Relaxed structures: amorphous Si77N23 at 2.579 g/cm³

A learned potential made each cell by melting and quenching, and DFT then relaxed it at 0 K.

A cell of the glass, at a fixed density (N22Si75), relaxed in r2SCAN+rVV10:
97
Lattice="11.5845 0 0 0 11.5845 0 0 0 11.5845" pbc="T T T"
Si 3.545 3.397 0.055
Si 6.305 5.749 0.127
Si 9.999 8.504 0.284
N 0.165 8.633 0.33
Si 7.223 11.288 1.03
Si 7.155 3.483 1.052
Si 9.631 4.28 1.102
Si 3.028 6.356 1.184
Si 6.683 7.799 1.247
Si 3.904 8.532 1.218
Si 1.65 3.046 1.327
Si 1.287 0.784 1.452
Si 4.641 4.751 1.594
Si 5.811 1.506 1.711
Si 10.63 0.453 1.837
Si 0.978 8.256 1.829
N 2.449 9.254 1.917
N 1.486 6.597 2.009
N 5.354 8.581 2.146
Si 8.779 7.993 2.239
Si 10.262 2.583 2.667
Si 9.572 5.879 3.03
Si 8.081 10.134 3.023
N 1.898 0.28 3.053
Si 7.647 4.441 3.215
Si 2.432 10.227 3.335
Si 0.855 3.467 3.445
Si 0.872 5.904 3.521
Si 5.492 5.158 3.708
Si 5.269 9.18 3.722
Si 10.182 10.788 3.711
Si 11.495 8.847 3.887
Si 5.055 1.721 4.049
N 3.994 10.312 3.954
N 6.692 10.103 4.076
Si 1.364 1.275 4.412
Si 8.749 2.737 4.415
N 1.446 9.478 4.547
Si 5.054 7.14 4.792
Si 2.734 6.587 4.998
Si 4.357 3.742 5.135
Si 4.157 11.513 5.215
Si 9.707 5.628 5.379
Si 6.942 1.771 5.451
Si 10.651 7.711 5.818
Si 6.74 10.374 5.779
Si 10.866 11.485 5.833
N 7.444 0.279 6.198
Si 10.22 2.224 6.239
Si 1.177 10.101 6.179
Si 11.42 4.321 6.304
N 5.141 10.608 6.339
Si 2.278 4.457 6.413
N 7.436 8.967 6.455
Si 6.501 7.465 6.64
Si 6.099 3.627 6.742
Si 7.706 5.428 6.869
N 9.71 10.658 6.916
Si 2.505 0.174 7.022
Si 9.106 9.033 6.951
Si 2.615 6.806 7.265
Si 8.579 0.212 7.474
Si 0.729 8.178 7.46
N 9.165 1.817 7.58
Si 4.486 10.856 7.922
Si 4.74 7.584 8.152
Si 10.864 5.386 8.371
Si 2.483 3.432 8.563
N 8.888 8.504 8.596
N 4.4 9.27 8.656
Si 4.865 3.47 8.79
Si 1.473 1.356 8.912
Si 8.68 4.765 8.952
N 8.023 11.214 8.993
N 0.04 8.492 9.067
Si 9.016 2.519 9.164
Si 10.185 7.515 9.17
Si 5.307 1.169 9.502
Si 8.2 9.65 9.709
Si 1.022 4.778 9.805
Si 4.902 5.715 9.769
Si 7.545 0.939 10.105
Si 10.938 1.674 10.141
Si 3.478 9.203 10.097
N 2.451 7.832 10.198
N 2.091 10.217 10.329
Si 1.048 8.823 10.413
Si 2.728 6.144 10.529
N 9.652 7.178 10.801
Si 2.189 0.237 10.942
N 9.401 9.904 10.996
Si 8.664 5.764 11.077
Si 6.366 9.463 11.274
Si 9.605 0.012 11.418
N 4.588 9.296 11.366
Si 11.54 3.535 11.455
Si 4.241 1.177 11.557

A cell of the glass, at a fixed density (N24Si79), relaxed in r2SCAN+rVV10:
103
Lattice="11.8047 0 0 0 11.8047 0 0 0 11.8047" pbc="T T T"
N 9.96 0.478 0.051
Si 1.103 7.285 0.229
Si 1.797 10.16 0.225
Si 9.856 7.591 0.268
N 9.607 3.452 0.355
Si 10.63 10.718 0.694
Si 2.561 1.24 0.78
N 7.427 5.315 0.829
N 9.588 9.265 0.795
Si 4.243 4.58 0.88
Si 6.045 8.587 0.97
Si 9.908 1.904 1.132
Si 1.835 4.55 1.1
N 1.662 8.661 1.111
N 2.376 11.376 1.241
Si 4.626 2.248 1.259
Si 8.976 4.76 1.398
N 0.923 6.004 1.367
N 9.909 6.278 1.436
Si 5.994 6.124 1.512
Si 7.461 0.094 1.666
Si 8.112 9.61 1.712
N 8.468 1.488 1.993
N 11.326 1.933 2.144
Si 1.178 2.556 2.09
Si 11.346 6.128 2.445
N 10.948 10.987 2.39
Si 4.989 9.865 2.654
Si 2.053 8.55 2.807
Si 2.809 10.753 2.83
N 9.095 3.945 2.928
Si 11.321 0.621 3.34
Si 8.305 2.471 3.41
Si 5.217 1.813 3.492
Si 6.207 11.574 3.6
Si 5.599 6.415 3.737
Si 10.748 9.788 3.678
Si 10.436 4.581 3.902
N 6.701 2.627 3.986
Si 3.335 6.941 3.986
Si 0.196 7.759 3.981
Si 8.376 9.274 4.135
Si 2.037 2.455 4.309
Si 5.988 8.623 4.338
Si 1.667 0.194 4.373
Si 9.538 1.188 4.889
Si 1.537 5.886 5.16
Si 7.881 11.268 5.249
Si 0.406 3.778 5.313
Si 6.723 5.295 5.346
Si 9.002 5.782 5.274
Si 3.965 8.658 5.542
Si 4.021 2.262 5.607
Si 6.296 3.046 5.65
Si 0.033 10.564 5.803
Si 9.038 7.966 5.978
Si 2.422 10.407 6.022
Si 11.279 8.329 6.16
Si 9.829 2.155 6.992
Si 3.491 0.347 7.105
Si 9.634 4.635 7.162
Si 3.246 3.756 7.361
Si 2.393 6.022 7.402
Si 6.274 6.2 7.379
Si 4.203 7.353 7.445
Si 7.329 10.496 7.496
Si 11.174 0.218 7.633
Si 7.488 2.287 7.59
Si 0.921 3.169 7.588
Si 0.714 7.576 7.934
Si 7.367 8.19 7.971
Si 1.525 1.029 8.333
Si 7.634 4.488 8.342
Si 5.282 11.32 8.53
Si 10.79 6.132 8.558
Si 9.427 10.828 8.781
N 4.133 8.135 9.019
N 1.099 8.821 9.143
Si 4.447 2.962 9.322
Si 9.186 7.738 9.313
Si 6.226 1.423 9.438
Si 11.362 4.054 9.413
N 10.041 9.308 9.483
Si 2.599 5.659 9.825
Si 5.715 7.955 9.79
Si 2.68 8.522 9.88
N 8.055 4.429 10.055
Si 2.528 1.9 10.318
Si 11.586 9.121 10.252
Si 9.134 0.843 10.354
Si 9.358 3.321 10.444
Si 4.712 5.028 10.431
N 5.983 6.291 10.391
Si 1.415 3.891 10.73
Si 4.69 10.482 10.725
N 2.293 7.084 10.807
N 3.002 9.945 10.8
N 8.646 7.163 10.896
Si 7.55 5.811 10.974
N 5.647 9.052 11.131
N 11.394 7.691 11.274
N 0.17 10.386 11.397
Si 5.841 0.629 11.755

A cell of the glass, at a fixed density (N22Si75), relaxed in r2SCAN+rVV10:
97
Lattice="11.5845 0 0 0 11.5845 0 0 0 11.5845" pbc="T T T"
Si 0.262 5.93 0.09
Si 0.177 3.59 0.205
Si 5.991 10.185 0.222
N 7.727 10.472 0.232
Si 8.362 0.472 0.267
Si 2.671 0.727 0.43
Si 11.114 11.001 0.511
Si 2.381 3.022 0.571
Si 8.846 9.233 0.57
Si 5.303 6.04 0.726
Si 6.45 1.866 0.923
Si 8.544 4.478 1.104
Si 4.744 0.261 1.349
Si 6.323 4.094 1.324
N 7.849 8.049 1.319
Si 6.114 8.196 1.444
N 10.159 9.91 1.511
Si 2.492 7.779 1.679
N 7.904 1.208 1.772
Si 8.845 6.702 1.828
Si 1.013 0.423 2.014
Si 10.404 3.5 2.04
Si 0.338 7.003 2.155
Si 3.652 5.917 2.376
Si 2.39 3.963 2.792
Si 11.031 9.102 2.796
Si 11.095 1.718 3.334
Si 8.228 1.014 3.449
Si 0.082 4.955 3.39
Si 5.856 3.888 3.539
Si 5.524 9.105 3.621
Si 4.401 0.433 3.665
Si 2.969 8.873 3.715
Si 1.176 10.42 3.694
N 9.862 0.494 3.78
Si 3.917 2.654 4.1
Si 5.012 5.891 4.302
Si 8.783 6.909 4.264
Si 6.486 11.303 4.341
Si 7.854 3.177 4.391
Si 9.598 4.778 4.788
Si 6.553 7.472 4.908
Si 10.275 8.629 4.955
N 0.506 11.149 5.183
Si 10.382 11.503 5.354
Si 0.164 2.454 5.618
Si 1.842 7.657 5.59
Si 3.631 11.081 5.789
N 2.111 5.923 5.926
N 0.127 8.043 5.869
N 9.617 10.021 5.894
Si 1.556 0.585 6.201
Si 3.777 5.389 6.218
N 10.324 1.406 6.31
Si 4.269 3.112 6.379
Si 6.877 3.055 6.496
Si 1.025 4.757 6.645
Si 5.844 11.48 6.593
Si 3.378 8.942 6.901
Si 5.618 8.03 6.996
Si 9.788 4.637 7.109
N 11.224 5.67 7.114
Si 9.115 2.243 7.243
Si 11.079 7.375 7.358
Si 9.098 9.589 7.525
N 9.385 7.816 7.558
Si 6.795 9.776 7.896
Si 6.861 4.823 8.064
Si 4.956 6.13 8.1
Si 8.612 6.361 8.235
Si 1.353 0.974 8.522
Si 3.427 2.306 8.48
Si 5.385 1.059 8.579
N 8.742 1.366 8.71
N 10.132 10.422 8.717
N 0.138 7.984 8.863
Si 1.309 4.656 8.963
N 11.386 1.601 9.102
Si 3.391 9.514 9.267
Si 10.064 0.478 9.41
Si 7.29 2.073 9.415
N 7.45 3.819 9.425
Si 11.045 3.281 9.638
Si 5.434 10.532 9.612
Si 1.155 6.858 9.761
Si 10.92 9.26 9.769
N 8.996 6.052 9.916
Si 3.184 3.962 10.162
Si 1.856 11.017 10.173
Si 8.872 4.354 10.31
Si 4.246 6.027 10.285
Si 2.918 7.834 10.83
N 9.725 8.55 10.805
N 0.406 10.197 10.782
N 7.309 1.538 11.025
N 9.93 0.353 11.175
Si 9.826 6.862 11.191

A cell of the glass, at a fixed density (N24Si79), relaxed in r2SCAN+rVV10:
103
Lattice="11.8047 0 0 0 11.8047 0 0 0 11.8047" pbc="T T T"
Si 5.067 4.144 0.103
N 1.559 1.739 0.187
Si 10.272 4.467 0.211
Si 10.528 6.902 0.288
Si 9.908 9.325 0.473
Si 2.124 3.329 0.599
Si 7.555 9.056 0.74
Si 8.546 1.54 0.914
N 3.815 3.216 0.907
Si 2.438 0.457 1.021
Si 11.522 11.304 1.342
Si 6.321 0.911 1.392
Si 8.45 3.799 1.539
N 1.42 10.939 1.573
Si 6.504 4.999 1.717
Si 11.388 3.481 2.037
N 10.505 10.032 1.975
N 1.295 3.753 2.072
Si 3.101 6.816 2.115
Si 7.368 7.17 2.184
Si 4.879 8.915 2.194
Si 6.544 10.604 2.2
Si 10.463 1.31 2.325
N 3.154 8.597 2.266
N 3.069 1.139 2.532
Si 4.076 2.567 2.457
N 5.7 2.008 2.651
Si 9.587 6.866 2.661
Si 1.951 9.748 2.75
Si 9.837 4.623 3.23
Si 4.674 5.277 3.184
N 1.964 6.249 3.296
N 0.664 8.765 3.365
N 3.604 3.887 3.503
Si 1.932 4.504 3.504
Si 10.868 9.39 3.527
Si 6.137 8.001 3.987
N 9.919 8.034 3.964
N 2.513 10.666 4.11
Si 3.044 0.509 4.187
Si 7.611 11.412 4.162
Si 6.102 1.464 4.269
Si 1.201 7.411 4.306
Si 9.831 0.258 4.382
N 4.685 0.581 4.817
N 10.783 10.618 4.757
Si 5.068 6.346 5.142
N 11.799 6.479 5.142
Si 9.115 4.473 5.392
N 2.277 8.213 5.43
Si 0.638 4.839 5.487
Si 10.328 7.323 5.525
Si 6.698 9.698 5.456
Si 7.003 3.274 5.641
Si 2.301 9.908 5.65
Si 1.634 1.77 5.885
N 9.113 6.17 5.973
Si 5.018 11.196 6.078
Si 10.907 3.326 6.444
Si 3.344 7.247 6.384
Si 11.155 10.315 6.444
Si 9.846 1.203 6.572
Si 3.332 3.261 6.583
N 10.689 8.616 6.733
N 1.048 10.497 6.714
N 3.503 10.621 6.675
Si 5.971 5.024 6.798
Si 2.265 5.319 7.167
Si 7.868 6.36 7.195
Si 7.771 1.966 7.383
N 10.35 11.538 7.449
Si 7.076 8.537 7.466
Si 2.271 11.361 7.707
Si 6.064 0.448 7.843
Si 4.8 7.946 8.042
Si 4.395 2.073 8.291
Si 2.103 1.923 8.425
Si 11.241 8.094 8.351
Si 10.725 4.398 8.51
Si 4.584 5.646 8.693
Si 0.534 6.06 8.757
Si 8.678 5.373 9.139
Si 9.656 11.377 9.087
Si 8.159 9.543 9.347
Si 7.649 3.193 9.398
Si 2.606 4.205 9.525
Si 6.251 10.92 9.77
Si 4.567 9.342 9.86
Si 9.408 7.497 10.013
Si 0.756 9.357 10.004
Si 2.75 10.678 10.072
Si 5.52 2.69 10.195
Si 10.857 2.974 10.296
Si 9.003 1.578 10.353
Si 0.742 1.384 10.458
Si 11.24 11.066 10.803
Si 4.823 6.223 10.933
Si 0.718 7.22 10.89
Si 5.109 0.574 11.246
N 2.081 4.546 11.179
N 3.453 11.687 11.487
Si 2.603 6.205 11.68
Si 5.496 8.301 11.764

A cell of the glass, at a fixed density (N22Si75), relaxed in r2SCAN+rVV10:
97
Lattice="11.5845 0 0 0 11.5845 0 0 0 11.5845" pbc="T T T"
Si 2.537 5.159 0.044
Si 4.665 2.266 0.12
Si 0.015 1.274 0.408
Si 4.683 9.811 0.613
Si 7.484 6.787 0.702
N 3.427 8.583 0.668
Si 3.664 0.379 0.938
Si 10.323 4.659 0.927
Si 7.318 3.189 0.974
Si 11.211 10.63 0.954
N 5.581 3.422 1.108
N 3.774 5.709 1.215
N 1.016 9.59 1.229
Si 7.907 9.093 1.405
Si 8.132 0.989 1.581
Si 0.933 4.322 1.573
Si 3.445 7.312 1.838
Si 4.837 4.642 2.133
Si 8.324 4.922 2.139
Si 6.139 10.269 2.317
N 6.647 0.373 2.357
Si 0.67 2.136 2.431
N 1.829 7.269 2.498
Si 9.808 9.764 2.594
Si 0.875 8.677 2.707
N 10.775 8.314 2.92
Si 2.591 0.731 3.034
N 4.657 7.653 3.036
Si 1.178 5.844 3.22
N 4.016 3.791 3.403
Si 10.17 1.941 3.627
Si 5.661 6.352 3.676
Si 6.43 1.37 3.804
Si 8.08 3.141 3.804
Si 4.814 9.195 3.913
Si 4.177 2.156 4.058
N 11.243 5.882 4.141
Si 10.243 7.281 4.182
Si 7.827 7.187 4.339
N 1.284 9.374 4.252
Si 2.735 10.358 4.448
Si 9.778 11.346 4.381
N 1.999 5.32 4.657
Si 3.565 4.689 4.854
N 4.851 5.847 5.191
Si 6.806 9.174 5.159
Si 7.565 11.446 5.202
Si 0.485 5.025 5.451
Si 11.317 2.729 5.585
N 10.968 10.946 5.601
N 10.65 8.063 5.706
Si 0.191 9.393 5.651
Si 7.781 3.726 6.051
Si 3.74 2.935 6.275
Si 0.365 0.63 6.408
Si 7.74 6.037 6.363
Si 2.254 10.89 6.704
Si 5.412 5.845 6.871
N 0.251 5.829 6.951
Si 10.598 7.061 7.121
N 1.221 9.44 7.087
Si 9.644 2.9 7.182
Si 5.795 3.432 7.288
N 9.061 6.341 7.459
Si 6.854 9.213 7.478
Si 7.385 11.489 7.492
Si 5.517 1.148 8.066
Si 2.294 3.126 8.081
Si 0.966 5.095 8.39
Si 4.726 9.19 8.365
Si 3.719 11.255 8.428
N 10.902 7.967 8.514
Si 9.039 1.153 8.553
Si 11.315 0.584 8.658
Si 0.591 9.111 8.683
Si 4.296 6.915 8.806
Si 8.954 5.328 8.921
Si 10.705 3.843 9.084
Si 6.879 4.383 9.254
N 11.391 10.543 9.276
Si 7.518 8.101 9.379
Si 2.122 6.67 9.804
Si 9.789 8.068 9.863
Si 1.31 1.696 10.018
N 1.555 8.359 9.997
Si 6.158 6.401 10.238
Si 6.12 1.16 10.266
Si 7.932 2.579 10.281
Si 3.074 3.292 10.324
Si 5.947 9.622 10.291
N 6.745 11.166 10.549
Si 2.604 11.421 10.518
Si 10.242 10.17 10.56
Si 10.111 2.819 11.11
Si 9.434 6.225 11.087
Si 2.043 9.29 11.421
Si 8.221 10.938 11.437

A cell of the glass, at a fixed density (N24Si79), relaxed in r2SCAN+rVV10:
103
Lattice="11.8047 0 0 0 11.8047 0 0 0 11.8047" pbc="T T T"
N 2.841 5.714 0.197
N 0.832 11.765 0.32
N 5.197 8.944 0.382
Si 5.931 7.392 0.545
Si 7.536 11.366 0.516
Si 10.864 11.73 0.532
N 10.034 3.349 0.612
Si 3.527 9.184 0.795
Si 8.648 8.683 1.018
Si 11.011 4.686 1.103
N 7.549 7.352 1.195
Si 6.006 1.425 1.418
Si 3.816 2.637 1.366
Si 8.23 5.774 1.381
N 3.412 10.751 1.517
Si 10.008 1.884 1.584
N 9.925 5.928 1.64
N 7.831 10.046 1.637
Si 3.381 6.355 1.723
N 5.114 6.404 1.739
Si 1.759 11.258 1.745
N 2.881 8.008 1.947
N 10.065 8.625 2.015
Si 10.891 10.143 2.248
N 0.841 9.901 2.388
Si 4.831 11.378 2.382
N 0.12 4.26 2.521
Si 2.091 1.618 2.564
Si 10.504 7.146 2.738
Si 7.901 1.887 2.802
N 0.438 6.994 2.836
Si 0.026 2.537 2.899
N 7.497 5.276 2.875
N 2.746 5.392 3.028
Si 1.517 8.398 2.972
Si 6.765 10.132 3.007
Si 6.029 6.221 3.247
Si 3.675 3.903 3.293
Si 1.048 5.45 3.374
Si 7.593 3.926 4.031
Si 10.16 11.146 4.224
Si 7.917 11.778 4.187
Si 6.313 8.307 4.413
Si 4.138 11.545 4.571
Si 5.406 4.504 4.662
Si 11.474 1.158 4.787
Si 2.661 2.493 4.926
Si 9.856 7.352 5.035
Si 1.879 0.255 5.141
N 0.781 5.274 5.064
Si 1.303 8.575 5.368
Si 10.924 9.415 5.556
Si 4.799 9.61 5.711
Si 0.079 6.61 5.94
Si 1.191 3.895 6.035
Si 8.954 3.729 6.234
Si 7.812 7.833 6.154
Si 7.461 0.051 6.424
Si 4.145 1.359 6.411
Si 11.036 2.665 6.507
Si 4.957 4.802 6.879
Si 2.853 9.394 6.9
Si 5.396 11.31 7.286
Si 8.226 9.871 7.425
Si 7.795 2.064 7.483
Si 2.305 11.652 7.482
Si 6.554 6.37 7.647
Si 2.724 4.495 7.717
Si 10.57 9.827 7.828
Si 5.559 2.788 7.867
Si 11.296 6.173 8.18
Si 9.164 4.971 8.336
Si 0.208 11.518 8.573
Si 11.178 1.857 8.696
N 7.65 5.612 8.836
Si 1.854 6.277 8.928
Si 3.217 8.18 8.854
Si 5.478 7.645 9.261
Si 8.968 1.353 9.433
Si 10.95 8.138 9.402
Si 7.083 9.318 9.396
Si 3.057 0.927 9.57
N 0.436 2.98 9.555
Si 2.199 3.078 9.563
Si 5.225 0.145 9.712
N 9.742 4.182 9.783
Si 11.437 4.462 9.918
Si 5.239 3.663 10.079
Si 6.806 5.349 10.371
Si 9.045 8.84 10.518
Si 1.475 11.395 10.54
N 8.09 2.219 10.705
N 5.915 6.766 10.746
Si 2.315 9.281 10.656
Si 9.309 11.178 10.693
Si 6.385 1.875 10.96
Si 5.877 10.252 11.144
Si 8.891 3.634 11.187
Si 1.36 6.257 11.218
Si 3.276 4.081 11.402
Si 0.377 8.327 11.383
N 0.092 5.065 11.468
N 7.858 4.914 11.708
